Relaxed point defects in Sc2S4HLi (Pm)

Each is one defect in a periodic cell, named by the atoms that it adds and removes. Nearby atoms may have rearranged, and its site needn't be the most stable one. Unless it was free, the lattice is the bulk crystal's, which may come from another functional.

One S vacancy (H6Li6S23Sc12, charge +2), relaxed in r2SCAN:
47
Lattice="6.446 -3.7489 6.354 -6.5397 -7.4979 0.0663 6.6334 -3.7489 -6.4867" pbc="T T T"
Sc 6.57 -3.751 -6.349
S 2.309 -7.449 -4.991
S 5.473 -5.585 -4.974
S 2.31 -11.213 -4.947
H 2.563 -7.511 -3.671
H 2.528 -11.158 -3.622
H 2.458 -3.917 -3.631
Li -1.971 -9.386 -2.821
Li 5.533 -9.364 -2.56
Li 5.538 -5.638 -2.616
Li -1.009 -5.63 -2.481
S 10.908 -7.466 -1.52
S 4.333 -11.205 -1.411
S 7.63 -9.371 -1.353
S 4.322 -7.551 -1.387
S 4.352 -3.793 -1.351
S -2.162 -7.496 -1.296
S 7.594 -5.558 -1.258
S 1.025 -5.698 -1.181
S 1.123 -1.882 -1.213
Sc 9.873 -9.348 -0.122
Sc 3.37 -13.124 -0.01
Sc 6.53 -11.281 0.018
Sc 6.534 -7.528 0.039
Sc 3.236 -5.668 0.02
Sc -3.289 -5.569 0.005
Sc -3.219 -9.378 0.152
Sc 3.598 -9.385 0.17
Sc -0.085 -3.683 0.164
Sc 6.312 -4 0.267
Sc -0.241 -7.259 0.353
S 5.436 -13.099 1.433
S 2.153 -11.186 1.384
S 2.132 -7.607 1.398
S 8.766 -7.478 1.397
S -1.024 -9.385 1.461
S 5.554 -9.398 1.515
S 5.308 -5.775 1.526
S 2.197 -3.769 1.518
S -1.266 -5.487 1.599
H 2.151 -10.855 2.694
H 2.202 -7.803 2.735
H 2.406 -3.83 2.848
Li -1.131 -9.362 3.838
Li 5.485 -5.618 3.863
S 4.284 -7.481 4.973
S 0.976 -9.38 5.103

One S vacancy (H6Li6S23Sc12, charge +1, atomic moments summing to 0.6 μB), loosely relaxed in r2SCAN:
47
Lattice="6.446 -3.7489 6.354 -6.5397 -7.4979 0.0663 6.6334 -3.7489 -6.4867" pbc="T T T"
Sc 6.57 -3.75 -6.354
S 2.316 -11.219 -4.953
S 2.313 -7.447 -4.991
S 5.49 -5.588 -4.969
H 2.565 -7.498 -3.669
H 2.505 -11.186 -3.62
H 2.392 -3.916 -3.622
Li -2.029 -9.386 -2.829
Li 5.538 -5.636 -2.604
Li 5.534 -9.369 -2.55
Li -1.016 -5.633 -2.476
S 10.928 -7.461 -1.52
S 4.35 -11.209 -1.422
S 7.642 -9.375 -1.364
S 4.348 -7.547 -1.402
S 4.374 -3.789 -1.361
S -2.151 -7.5 -1.305
S 7.602 -5.55 -1.263
S 1.028 -5.696 -1.199
S 1.124 -1.878 -1.232
Sc 9.876 -9.338 -0.116
Sc 3.364 -13.115 0.011
Sc 6.521 -11.277 0.023
Sc 6.539 -7.537 0.031
Sc 3.239 -5.679 0.022
Sc -3.277 -5.567 0.016
Sc -3.218 -9.391 0.145
Sc 3.599 -9.383 0.176
Sc -0.075 -3.682 0.152
Sc -0.231 -7.258 0.341
Sc 6.319 -4.001 0.264
S 5.452 -13.103 1.449
S 2.157 -11.176 1.401
S 2.136 -7.613 1.398
S 8.77 -7.484 1.4
S -1.015 -9.382 1.463
S 5.571 -9.395 1.522
S 5.323 -5.775 1.53
S 2.204 -3.771 1.511
S -1.247 -5.488 1.601
H 2.109 -10.858 2.704
H 2.15 -7.788 2.734
H 2.351 -3.833 2.848
Li -1.125 -9.358 3.848
Li 5.476 -5.613 3.87
S 4.297 -7.48 4.968
S 0.985 -9.375 5.104

One Sc vacancy (H6Li6S24Sc11, charge -3), relaxed in r2SCAN:
47
Lattice="6.446 -3.7489 6.354 -6.5397 -7.4979 0.0663 6.6334 -3.7489 -6.4867" pbc="T T T"
Sc 0.12 -11.203 -6.319
S 5.498 -5.603 -4.966
S 2.257 -11.273 -4.812
S 2.265 -7.454 -4.766
H 1.83 -12.192 -3.924
H 1.798 -6.569 -3.858
H 2.504 -3.684 -3.613
Li 5.511 -9.394 -2.596
Li 5.538 -5.649 -2.606
Li -0.916 -9.373 -2.511
S 10.861 -7.497 -1.474
S 4.36 -11.24 -1.383
S -2.109 -7.592 -1.427
S 4.372 -7.507 -1.4
S 4.377 -3.759 -1.429
S 7.583 -9.326 -1.288
S 1.052 -5.635 -1.275
S 7.592 -5.618 -1.254
S 1.072 -1.905 -1.278
S 1.101 -9.394 -1.134
Sc 9.849 -9.505 -0.063
Sc 3.354 -13.132 -0.001
Sc 3.353 -9.393 0.036
Sc -3.259 -9.207 0.019
Sc 3.28 -5.609 -0.047
Sc 6.585 -11.317 0.079
Sc 6.446 -7.511 0.123
Sc 6.427 -3.724 0.121
Sc -0.171 -7.435 0.184
Sc -0.175 -3.799 0.156
S 8.755 -7.499 1.41
S 2.217 -3.707 1.396
S 5.384 -13.138 1.478
S 2.22 -11.26 1.515
S -1.185 -9.369 1.546
S 5.408 -9.379 1.508
S 2.229 -7.501 1.464
S 5.349 -5.612 1.478
S -0.972 -5.615 1.602
H 2.484 -3.839 2.711
H 2.555 -11.306 2.824
H 2.58 -7.389 2.764
Li -1.131 -9.361 3.922
Li 5.254 -9.359 3.913
Li 5.424 -5.612 3.864
S 4.279 -7.409 4.955
S 0.889 -9.364 5.16

One Sc vacancy (H6Li6S24Sc11, charge -2, atomic moments summing to 0.6 μB), relaxed in r2SCAN:
47
Lattice="6.446 -3.7489 6.354 -6.5397 -7.4979 0.0663 6.6334 -3.7489 -6.4867" pbc="T T T"
Sc 0.115 -11.175 -6.315
S 5.523 -5.615 -4.98
S 2.285 -11.247 -4.829
S 2.281 -7.463 -4.788
H 1.907 -12.112 -3.866
H 1.845 -6.604 -3.844
H 2.496 -3.701 -3.608
Li 5.523 -5.642 -2.611
Li -0.953 -9.382 -2.52
Li 5.464 -9.392 -2.529
S 10.86 -7.505 -1.471
S 4.341 -11.248 -1.379
S -2.109 -7.559 -1.385
S 4.349 -7.503 -1.391
S 4.36 -3.754 -1.419
S 7.581 -9.327 -1.311
S 1.062 -5.632 -1.277
S 7.586 -5.626 -1.264
S 1.096 -1.867 -1.306
S 1.102 -9.431 -1.186
Sc 3.341 -13.144 0.002
Sc 9.848 -9.49 -0.05
Sc 3.346 -9.403 0.045
Sc 3.29 -5.604 -0.038
Sc -0.108 -3.682 0.048
Sc 6.579 -11.313 0.07
Sc -3.249 -9.22 0.052
Sc -0.104 -7.552 0.064
Sc 6.443 -7.512 0.118
Sc 6.425 -3.758 0.117
S 8.746 -7.51 1.414
S 2.195 -3.727 1.428
S 5.382 -13.128 1.473
S 2.203 -11.266 1.511
S -1.158 -9.362 1.532
S 5.398 -9.377 1.501
S 2.188 -7.475 1.472
S 5.344 -5.621 1.484
S -0.854 -5.617 1.636
H 2.499 -11.279 2.829
H 2.448 -7.442 2.797
H 2.43 -3.809 2.754
Li -1.136 -9.367 3.913
Li 5.279 -9.363 3.897
Li 5.418 -5.605 3.861
S 4.298 -7.447 5.002
S 0.889 -9.359 5.154

One interstitial S atom (H6Li6S25Sc12, charge -2), loosely relaxed in r2SCAN:
49
Lattice="6.446 -3.7489 6.354 -6.5397 -7.4979 0.0663 6.6334 -3.7489 -6.4867" pbc="T T T"
Sc 6.6 -3.792 -6.399
S 2.263 -7.483 -5.08
S 5.47 -5.662 -5.003
H 2.552 -3.945 -3.535
H 2.653 -10.361 -3.3
H 2.667 -8.344 -3.283
Li 5.708 -9.329 -2.779
S 3.351 -9.363 -2.678
Li 5.628 -5.521 -2.598
Li -1.1 -9.4 -2.512
S 10.815 -7.527 -1.46
S -2.228 -7.491 -1.447
S 4.313 -3.738 -1.374
S 1 -1.943 -1.376
S 4.415 -11.468 -1.272
S 7.544 -9.277 -1.318
S 4.469 -7.269 -1.287
S 1.066 -5.668 -1.246
S 0.823 -9.406 -1.094
S 7.605 -5.571 -1.123
Sc 9.772 -9.469 -0.085
Sc 3.263 -9.393 -0.142
Sc -3.368 -9.276 0.015
Sc -3.425 -5.63 -0.018
Sc -0.149 -3.76 0.049
Sc 6.531 -11.263 0.093
Sc 9.891 -5.688 0.075
Sc 3.271 -5.575 0.058
Sc -0.196 -7.493 0.152
Sc 6.437 -7.46 0.209
Sc 6.353 -3.711 0.232
S 5.321 -9.393 1.431
S -4.418 -7.529 1.391
S 2.152 -7.524 1.433
S -1.209 -5.589 1.379
S 5.466 -13.191 1.509
S 2.193 -11.225 1.504
S 8.741 -7.575 1.501
S 2.101 -3.702 1.454
S -1.31 -9.313 1.574
S 5.302 -5.593 1.585
H 2.465 -7.612 2.743
H 2.504 -10.992 2.797
H 2.311 -3.608 2.783
Li 5.452 -9.397 3.781
Li -1.243 -9.466 3.9
Li 5.319 -5.604 3.886
S 4.211 -7.519 4.886
S 0.873 -9.387 5.017

One interstitial S atom (H6Li6S25Sc12, charge -1, atomic moments summing to 0.7 μB), loosely relaxed in r2SCAN:
49
Lattice="6.446 -3.7489 6.354 -6.5397 -7.4979 0.0663 6.6334 -3.7489 -6.4867" pbc="T T T"
Sc 6.619 -3.783 -6.412
S 2.286 -7.446 -5.088
S 5.466 -5.618 -5.003
H 2.602 -3.927 -3.581
H 2.392 -10.436 -3.497
H 2.379 -8.299 -3.454
S 2.812 -9.369 -2.655
Li 5.476 -9.326 -2.587
Li 5.622 -5.574 -2.612
Li -1.113 -9.394 -2.529
S 10.859 -7.5 -1.499
S 7.559 -9.287 -1.358
S -2.188 -7.477 -1.407
S 4.351 -3.779 -1.38
S 4.434 -11.375 -1.33
S 4.463 -7.362 -1.312
S 1.035 -1.957 -1.338
S 1.047 -5.659 -1.178
S 7.636 -5.579 -1.171
S 0.844 -9.374 -1.042
Sc 3.334 -9.392 -0.05
Sc 9.794 -9.421 -0.12
Sc -3.312 -9.314 0.014
Sc -3.394 -5.613 -0.021
Sc 3.4 -13.16 0.091
Sc 6.56 -11.256 0.058
Sc 3.29 -5.609 0.056
Sc -0.14 -3.731 0.13
Sc 6.485 -7.496 0.166
Sc 6.388 -3.826 0.227
Sc -0.205 -7.393 0.252
S 5.376 -9.396 1.448
S -4.383 -7.546 1.39
S 5.499 -13.166 1.484
S 2.231 -11.241 1.504
S -1.218 -9.355 1.523
S 2.178 -7.534 1.472
S 8.781 -7.531 1.459
S -1.266 -5.556 1.527
S 2.156 -3.72 1.469
S 5.336 -5.646 1.568
H 2.515 -11.094 2.809
H 2.487 -7.546 2.784
H 2.398 -3.625 2.791
Li 5.467 -9.373 3.805
Li -1.188 -9.425 3.87
Li 5.376 -5.616 3.882
S 4.25 -7.509 4.92
S 0.913 -9.383 5.016

One interstitial Sc atom (H6Li6S24Sc13, charge +3), loosely relaxed in r2SCAN:
49
Lattice="6.446 -3.7489 6.354 -6.5397 -7.4979 0.0663 6.6334 -3.7489 -6.4867" pbc="T T T"
Sc 6.496 -3.749 -6.301
S 5.348 -5.671 -4.962
S 2.175 -7.732 -4.752
S 2.145 -11.315 -4.636
H 3.077 -6.776 -4.36
H 2.552 -3.649 -3.721
H 1.795 -12.101 -3.571
Li 6.663 -8.161 -3.147
Sc 3.236 -9.445 -3.033
Li -1.079 -9.348 -2.6
Li 5.337 -5.48 -2.625
Li -1.001 -5.69 -2.541
S 4.238 -11.208 -1.452
S 4.259 -7.599 -1.484
S 7.49 -5.705 -1.447
S 4.242 -3.729 -1.431
S 1.15 -9.391 -1.296
S 7.581 -9.407 -1.324
S -2.241 -7.508 -1.296
S 1.018 -1.89 -1.169
S 0.959 -5.652 -1.132
Sc 9.838 -9.316 -0.249
Sc 9.741 -5.667 -0.151
Sc -3.261 -5.533 -0.133
Sc 6.4 -11.242 0.012
Sc 3.215 -5.62 -0.007
Sc 6.38 -3.826 0.011
Sc 3.249 -1.889 0.038
Sc 6.408 -7.545 0.068
Sc -0.148 -3.715 0.115
Sc -0.165 -7.508 0.227
Sc 3.268 -9.395 0.266
S 8.694 -7.57 1.326
S 5.276 -13.093 1.381
S 5.324 -5.67 1.372
S 2.089 -11.344 1.459
S -1.172 -9.443 1.479
S 5.403 -9.408 1.473
S 2.129 -7.474 1.539
S 2.147 -3.775 1.555
S -1.37 -5.629 1.676
H 2.254 -11.512 2.786
H 2.688 -3.794 2.8
H 2.398 -7.494 2.864
Li 5.525 -5.595 3.719
Li -1.058 -9.369 3.816
S 4.249 -7.497 4.914
S 4.253 -3.745 4.915
S 0.932 -9.415 5.218

One interstitial Sc atom (H6Li6S24Sc13, charge +2, atomic moments summing to 0.7 μB), loosely relaxed in r2SCAN:
49
Lattice="6.446 -3.7489 6.354 -6.5397 -7.4979 0.0663 6.6334 -3.7489 -6.4867" pbc="T T T"
Sc 6.503 -3.754 -6.272
S 5.345 -5.677 -4.947
S 2.177 -7.684 -4.736
S 2.133 -11.352 -4.583
H 3.003 -6.708 -4.318
H 2.543 -3.666 -3.733
H 1.751 -12.154 -3.55
Li 6.665 -8.153 -3.145
Sc 3.252 -9.455 -3.026
Li -1.115 -9.339 -2.584
Li -1.016 -5.7 -2.554
Li 5.335 -5.467 -2.61
S 4.283 -11.256 -1.477
S 4.283 -7.546 -1.52
S 7.504 -5.697 -1.475
S 4.235 -3.717 -1.428
S 1.092 -9.383 -1.334
S 7.588 -9.408 -1.338
S -2.253 -7.503 -1.261
S 0.967 -5.64 -1.152
S 1.016 -1.893 -1.145
Sc 9.837 -9.325 -0.24
Sc 9.757 -5.647 -0.166
Sc 6.392 -11.231 0.028
Sc 3.231 -5.643 -0.013
Sc -3.251 -5.531 -0.045
Sc 6.396 -3.81 -0.013
Sc 3.269 -9.388 0.101
Sc 6.403 -7.551 0.053
Sc -0.149 -3.739 0.136
Sc 3.252 -1.893 0.07
Sc -0.137 -7.511 0.21
S 8.697 -7.565 1.314
S 5.268 -13.094 1.396
S 2.105 -11.318 1.412
S 5.389 -9.394 1.45
S 5.346 -5.668 1.367
S -1.147 -9.442 1.485
S 2.155 -7.504 1.508
S 2.153 -3.794 1.57
S -1.318 -5.623 1.677
H 2.193 -11.476 2.745
H 2.361 -7.493 2.841
H 2.685 -3.794 2.817
Li 5.527 -5.618 3.73
Li -1.037 -9.382 3.834
S 4.249 -7.512 4.941
S 4.266 -3.766 4.922
S 0.948 -9.424 5.264

One interstitial H atom (H7Li6S24Sc12, charge +1), loosely relaxed in r2SCAN:
49
Lattice="6.446 -3.7489 6.354 -6.5397 -7.4979 0.0663 6.6334 -3.7489 -6.4867" pbc="T T T"
Sc 6.56 -3.727 -6.296
S 2.302 -11.178 -4.902
S 2.293 -7.455 -4.921
S 5.473 -5.582 -4.91
H 2.662 -11.092 -3.605
H 2.536 -7.509 -3.595
H 2.446 -3.669 -3.606
Li 5.52 -9.367 -2.57
Li 5.26 -5.591 -2.583
H 7.963 -5.524 -2.551
Li -1.025 -9.309 -2.475
Li -0.983 -5.579 -2.486
S 4.325 -11.244 -1.383
S 4.324 -7.493 -1.38
S 10.887 -7.452 -1.449
S 4.33 -3.683 -1.376
S 7.591 -9.353 -1.261
S -2.188 -7.445 -1.332
S 1.033 -9.327 -1.19
S 1.076 -5.574 -1.184
S 7.576 -5.579 -1.236
S 1.061 -1.839 -1.175
Sc 3.257 -9.358 0.028
Sc 9.857 -9.342 -0.038
Sc 3.301 -5.581 0.046
Sc 3.419 -13.098 0.111
Sc 6.468 -11.237 0.11
Sc -3.256 -9.299 0.094
Sc -3.235 -5.572 0.066
Sc -0.167 -11.072 0.242
Sc 6.374 -7.614 0.164
Sc -0.097 -7.407 0.196
Sc -0.094 -3.719 0.208
S 8.71 -7.462 1.41
S 5.448 -5.597 1.432
S 5.419 -13.096 1.531
S 2.165 -11.242 1.49
S 5.333 -9.398 1.51
S 2.201 -7.458 1.518
S 2.22 -3.704 1.53
S -1.193 -9.273 1.592
S -1.184 -5.569 1.568
H 2.384 -11.209 2.824
H 2.448 -7.481 2.84
H 2.552 -3.792 2.833
Li 5.468 -5.593 3.818
Li -1.093 -9.343 3.941
S 4.27 -7.446 5.02
S 0.965 -9.347 5.218

S in place of one Li atom (H6Li5S25Sc12, charge +1), loosely relaxed in r2SCAN:
48
Lattice="6.446 -3.7489 6.354 -6.5397 -7.4979 0.0663 6.6334 -3.7489 -6.4867" pbc="T T T"
Sc 6.57 -3.729 -6.308
S 2.22 -7.441 -5.083
S 5.477 -5.634 -4.967
S 2.332 -11.195 -4.898
H 2.319 -7.143 -3.777
H 2.382 -4.115 -3.711
H 2.618 -11.128 -3.578
S 5.768 -8.746 -2.959
Li 5.479 -5.764 -2.568
Li -1.036 -9.426 -2.519
Li -0.975 -5.635 -2.53
S 7.259 -9.431 -1.654
S 10.911 -7.516 -1.498
S 4.22 -11.342 -1.366
S 4.318 -3.748 -1.36
S 1.072 -9.463 -1.264
S -2.134 -7.463 -1.293
S 7.534 -5.715 -1.259
S 4.145 -7.418 -1.2
S 1.086 -5.608 -1.225
S 1.134 -1.806 -1.221
Sc 9.992 -9.372 -0.094
Sc 9.78 -5.68 -0.041
Sc 6.302 -11.323 0.059
Sc 3.268 -9.443 0.053
Sc -3.173 -9.333 0.121
Sc 0.048 -7.622 0.093
Sc -3.258 -5.624 0.054
Sc 3.256 -5.538 0.149
Sc 6.438 -3.785 0.104
Sc 0.023 -3.675 0.076
Sc 6.301 -7.467 0.153
S 8.655 -7.628 1.33
S 5.339 -13.168 1.477
S 2.16 -11.308 1.527
S -1.097 -9.36 1.548
S 5.388 -9.438 1.468
S -0.919 -5.637 1.505
S 5.371 -5.602 1.541
S 2.204 -7.533 1.551
S 2.174 -3.635 1.56
H 2.311 -11.327 2.861
H 2.079 -7.646 2.878
H 2.25 -3.619 2.901
Li -1.141 -9.337 3.893
Li 5.514 -5.591 3.853
S 4.294 -7.514 5.006
S 0.986 -9.368 5.196

S in place of one Li atom (H6Li5S25Sc12, charge +3), loosely relaxed in r2SCAN:
48
Lattice="6.446 -3.7489 6.354 -6.5397 -7.4979 0.0663 6.6334 -3.7489 -6.4867" pbc="T T T"
Sc 0.052 -11.195 -6.272
S 2.232 -7.491 -5.047
S 2.291 -11.201 -4.927
S 5.642 -5.589 -4.819
H 2.14 -7.311 -3.717
H 2.406 -11.06 -3.594
H 2.273 -4.03 -3.615
S 5.408 -9.42 -2.812
Li -1.064 -9.435 -2.592
Li 5.45 -5.593 -2.47
S 7.221 -9.355 -1.878
S 4.429 -11.075 -1.826
S 10.829 -7.569 -1.404
S 1.083 -9.479 -1.321
S -2.151 -7.473 -1.325
S 4.17 -7.336 -1.262
S 7.606 -5.679 -1.27
S 4.31 -3.743 -1.341
S 1.105 -1.833 -1.203
S 1.035 -5.596 -1.09
Sc 6.417 -11.269 -0.028
Sc 3.246 -9.313 0.01
Sc -3.303 -5.67 0.015
Sc -3.18 -9.342 0.111
Sc 0.034 -7.68 0.051
Sc 6.276 -7.408 0.118
Sc 9.678 -5.855 0.106
Sc 6.446 -3.77 0.105
Sc 10.146 -9.442 0.16
Sc 3.269 -5.526 0.204
Sc 0.084 -3.638 0.187
S 5.336 -13.045 1.35
S 2.25 -11.277 1.427
S 5.401 -9.434 1.365
S 8.603 -7.718 1.4
S -1.091 -9.37 1.526
S 2.178 -7.538 1.547
S -1.004 -5.822 1.63
S 5.404 -5.592 1.554
S 2.223 -3.629 1.624
H 2.632 -11.227 2.721
H 2.119 -7.861 2.852
H 2.341 -3.538 2.958
Li -1.086 -9.57 3.826
Li 5.482 -9.355 3.794
Li 5.461 -5.653 3.886
S 0.984 -9.362 5.112
S 4.33 -7.516 5.157

S in place of one Li atom (H6Li5S25Sc12, charge -1), loosely relaxed in r2SCAN:
48
Lattice="6.446 -3.7489 6.354 -6.5397 -7.4979 0.0663 6.6334 -3.7489 -6.4867" pbc="T T T"
Sc 6.572 -3.717 -6.36
S 2.291 -11.201 -4.999
S 2.41 -7.514 -4.869
S 5.555 -5.574 -4.931
H 2.606 -11.373 -3.656
H 2.775 -7.52 -3.569
H 2.569 -3.52 -3.576
Li -1.028 -9.336 -2.58
Li 5.48 -5.624 -2.588
S 3.355 -11.643 -1.775
S 5.163 -10.594 -1.85
S 10.905 -7.505 -1.464
S -2.193 -7.466 -1.409
S 4.295 -7.38 -1.431
S 4.325 -3.702 -1.439
S 0.972 -9.309 -1.257
S 1.054 -5.582 -1.256
S 1.052 -1.856 -1.272
S 7.724 -9.269 -1.156
S 7.49 -5.642 -1.241
Sc 3.367 -9.48 -0.283
Sc 9.924 -9.378 -0.005
Sc -3.263 -9.316 0.019
Sc 3.264 -5.607 -0.003
Sc 6.348 -7.488 0.101
Sc 9.72 -5.791 0.054
Sc -3.166 -5.61 0.065
Sc 6.401 -3.689 0.09
Sc 6.605 -11.163 0.167
Sc -0.108 -7.439 0.157
Sc -0.087 -3.751 0.16
S 5.335 -13.046 1.384
S 2.199 -11.234 1.41
S 5.287 -9.397 1.435
S 2.22 -7.582 1.369
S -1.202 -9.329 1.53
S 8.644 -7.621 1.531
S -1.138 -5.58 1.504
S 5.334 -5.582 1.484
S 2.195 -3.689 1.47
H 2.436 -11.074 2.724
H 2.442 -7.527 2.697
H 2.429 -3.678 2.799
Li 5.445 -9.329 3.796
Li 5.426 -5.607 3.83
Li -1.034 -9.271 3.899
S 4.271 -7.462 4.989
S 1.017 -9.337 5.22

S in place of one Li atom (H6Li5S25Sc12, charge -3), loosely relaxed in r2SCAN:
48
Lattice="6.446 -3.7489 6.354 -6.5397 -7.4979 0.0663 6.6334 -3.7489 -6.4867" pbc="T T T"
Sc 6.593 -3.727 -6.276
S 2.249 -7.528 -5.014
S 5.608 -5.631 -4.886
H 2.789 -11.356 -3.651
H 2.474 -7.709 -3.703
H 2.669 -3.482 -3.49
Li -1.011 -9.362 -2.581
Li 5.526 -5.708 -2.538
S 4.337 -3.755 -1.487
S -2.155 -7.486 -1.449
S 4.369 -7.492 -1.402
S 10.936 -7.474 -1.405
S 1.061 -5.571 -1.369
S 1.013 -9.371 -1.316
S 1.065 -1.848 -1.276
S 3.908 -11.315 -1.227
S 7.56 -5.641 -1.242
S 7.834 -9.081 -1.055
Sc 6.389 -11.168 -0.245
Sc -3.201 -9.333 -0.035
Sc 3.218 -9.27 0.041
Sc 3.24 -5.709 -0.015
Sc -3.17 -5.605 0.004
Sc 6.437 -3.737 0.025
Sc 9.932 -9.344 0.091
Sc 0.02 -7.451 0.101
Sc 9.788 -5.672 0.083
Sc -0.083 -3.75 0.066
Sc 6.413 -7.464 0.172
S 5.433 -13.059 1.424
S -1.183 -9.387 1.419
S 5.365 -9.41 1.404
S 2.194 -7.444 1.412
S -1.136 -5.544 1.355
S 2.202 -3.703 1.396
S -4.237 -7.467 1.545
S 5.34 -5.547 1.49
S 2.113 -11.207 1.557
S 8.719 -7.552 1.616
H 2.354 -3.783 2.732
H 1.951 -11.106 2.884
H 0.884 -7.184 3.366
Li -1.088 -9.41 3.816
Li 5.409 -9.33 3.754
S -0.41 -7.17 3.773
Li 5.396 -5.567 3.846
S 4.247 -7.414 4.963
S 1.058 -9.56 5.213

S in place of one Li atom (H6Li5S25Sc12, charge +2, atomic moments summing to 0.7 μB), loosely relaxed in r2SCAN:
48
Lattice="6.446 -3.7489 6.354 -6.5397 -7.4979 0.0663 6.6334 -3.7489 -6.4867" pbc="T T T"
Sc 6.535 -3.765 -6.293
S 2.153 -7.444 -5.076
S 2.292 -11.206 -4.892
S 5.479 -5.659 -4.906
H 2.231 -7.24 -3.749
H 2.361 -3.994 -3.692
H 2.52 -11.092 -3.566
S 6.51 -8.451 -3.099
Li -1.075 -9.365 -2.522
Li 5.385 -5.606 -2.534
S 7.371 -9.49 -1.598
S 10.87 -7.56 -1.483
S 4.226 -11.337 -1.427
S 4.297 -3.723 -1.393
S 1.036 -9.427 -1.284
S 4.194 -7.438 -1.333
S 7.506 -5.721 -1.306
S -2.143 -7.416 -1.214
S 1.084 -1.856 -1.182
S 1.017 -5.623 -1.131
Sc 9.735 -5.677 -0.083
Sc 3.279 -9.417 -0.042
Sc 9.983 -9.384 -0.021
Sc -3.421 -5.619 0.022
Sc 6.226 -11.387 0.087
Sc -3.181 -9.332 0.114
Sc 3.275 -5.574 0.075
Sc 6.431 -3.78 0.07
Sc 0.006 -3.688 0.146
Sc 0.042 -7.652 0.15
Sc 6.281 -7.431 0.157
S 8.638 -7.599 1.333
S 5.374 -9.434 1.418
S 5.279 -13.196 1.474
S 2.155 -11.279 1.459
S -1.114 -9.394 1.549
S 2.235 -7.544 1.519
S 5.356 -5.597 1.521
S 2.256 -3.66 1.529
S -0.963 -5.709 1.85
H 2.275 -11.32 2.798
H 2.251 -7.719 2.85
H 2.553 -3.62 2.842
Li 5.44 -9.381 3.816
Li -1.204 -9.396 3.876
Li 5.46 -5.647 3.855
S 4.282 -7.543 5.094
S 0.909 -9.398 5.161

S in place of one Li atom (H6Li5S25Sc12, charge -2, atomic moments summing to 0.6 μB), loosely relaxed in r2SCAN:
48
Lattice="6.446 -3.7489 6.354 -6.5397 -7.4979 0.0663 6.6334 -3.7489 -6.4867" pbc="T T T"
Sc 6.521 -3.764 -6.261
S 2.218 -7.523 -5.004
S 2.319 -11.239 -4.931
S 5.521 -5.66 -4.882
H 2.383 -7.637 -3.673
H 2.72 -11.332 -3.643
H 2.577 -3.571 -3.535
Li -1.081 -9.376 -2.586
Li 5.513 -5.651 -2.541
S 4.361 -7.467 -1.455
S 4.297 -3.738 -1.464
S 4.147 -11.323 -1.419
S -2.222 -7.503 -1.436
S 10.89 -7.496 -1.421
S 0.986 -5.57 -1.376
S 0.974 -9.41 -1.347
S 7.536 -5.595 -1.232
S 1.01 -1.887 -1.233
S 7.738 -9.049 -1.1
Sc 6.407 -11.196 -0.159
Sc 3.216 -9.3 -0.095
Sc 3.18 -5.711 -0.052
Sc -3.26 -9.351 -0.001
Sc -3.229 -5.646 0.029
Sc 9.799 -5.625 -0.021
Sc 9.901 -9.339 0.088
Sc -0.014 -7.474 0.09
Sc -0.147 -3.793 0.103
Sc 6.38 -3.711 0.061
Sc 6.323 -7.403 0.188
S 2.196 -7.517 1.308
S 5.381 -13.058 1.419
S 5.322 -9.412 1.375
S -1.209 -5.605 1.409
S 2.147 -3.736 1.409
S 2.131 -11.208 1.462
S -1.21 -9.339 1.484
S 8.688 -7.501 1.529
S 5.267 -5.534 1.491
H 2.339 -3.818 2.736
H 2.295 -11.085 2.787
Li 5.329 -9.342 3.74
H 1.622 -7.347 3.828
S 0.358 -6.925 3.807
Li 5.377 -5.583 3.846
Li -1.083 -9.265 3.867
S 4.163 -7.436 4.984
S 0.972 -9.589 5.227

S in place of one Sc atom (H6Li6S25Sc11, charge +1), loosely relaxed in r2SCAN:
48
Lattice="6.446 -3.7489 6.354 -6.5397 -7.4979 0.0663 6.6334 -3.7489 -6.4867" pbc="T T T"
Sc 6.516 -3.758 -6.321
S 5.438 -5.641 -4.955
S 2.276 -11.239 -4.941
S 2.274 -7.481 -4.934
H 2.575 -3.699 -3.655
H 2.596 -11.306 -3.632
H 2.549 -7.476 -3.614
Li -1.029 -9.455 -2.574
Li 5.535 -9.402 -2.608
Li 5.492 -5.628 -2.599
S 10.887 -7.495 -1.516
S 4.306 -11.23 -1.431
S 4.312 -7.506 -1.426
S 4.271 -3.773 -1.417
S 7.576 -9.371 -1.293
S 7.56 -5.584 -1.314
S 0.922 -9.245 -1.154
S -1.957 -7.508 -1.212
S 1.066 -1.903 -1.228
S 0.943 -5.768 -1.137
Sc 9.822 -9.363 -0.091
Sc 9.812 -5.632 -0.102
Sc 3.274 -9.357 0.017
Sc 3.275 -5.655 0.033
Sc 3.253 -1.913 0.035
Sc 6.419 -11.243 0.087
S -0.185 -7.513 0.118
Sc 6.419 -7.494 0.078
Sc -3.267 -5.586 0.098
Sc 6.398 -3.77 0.088
Sc -0.124 -3.748 0.175
S 5.34 -13.126 1.438
S 2.093 -7.507 1.443
S 8.715 -7.498 1.388
S 2.148 -11.262 1.455
S 5.344 -9.368 1.452
S -1.156 -9.288 1.477
S -1.141 -5.718 1.485
S 5.343 -5.619 1.474
S 2.179 -3.757 1.506
H 2.284 -11.227 2.782
H 2.267 -7.516 2.784
H 2.441 -3.791 2.829
Li 5.443 -9.32 3.788
Li 5.432 -5.635 3.827
Li -1.082 -9.333 3.876
S 4.243 -7.504 5.003
S 0.983 -9.4 5.201
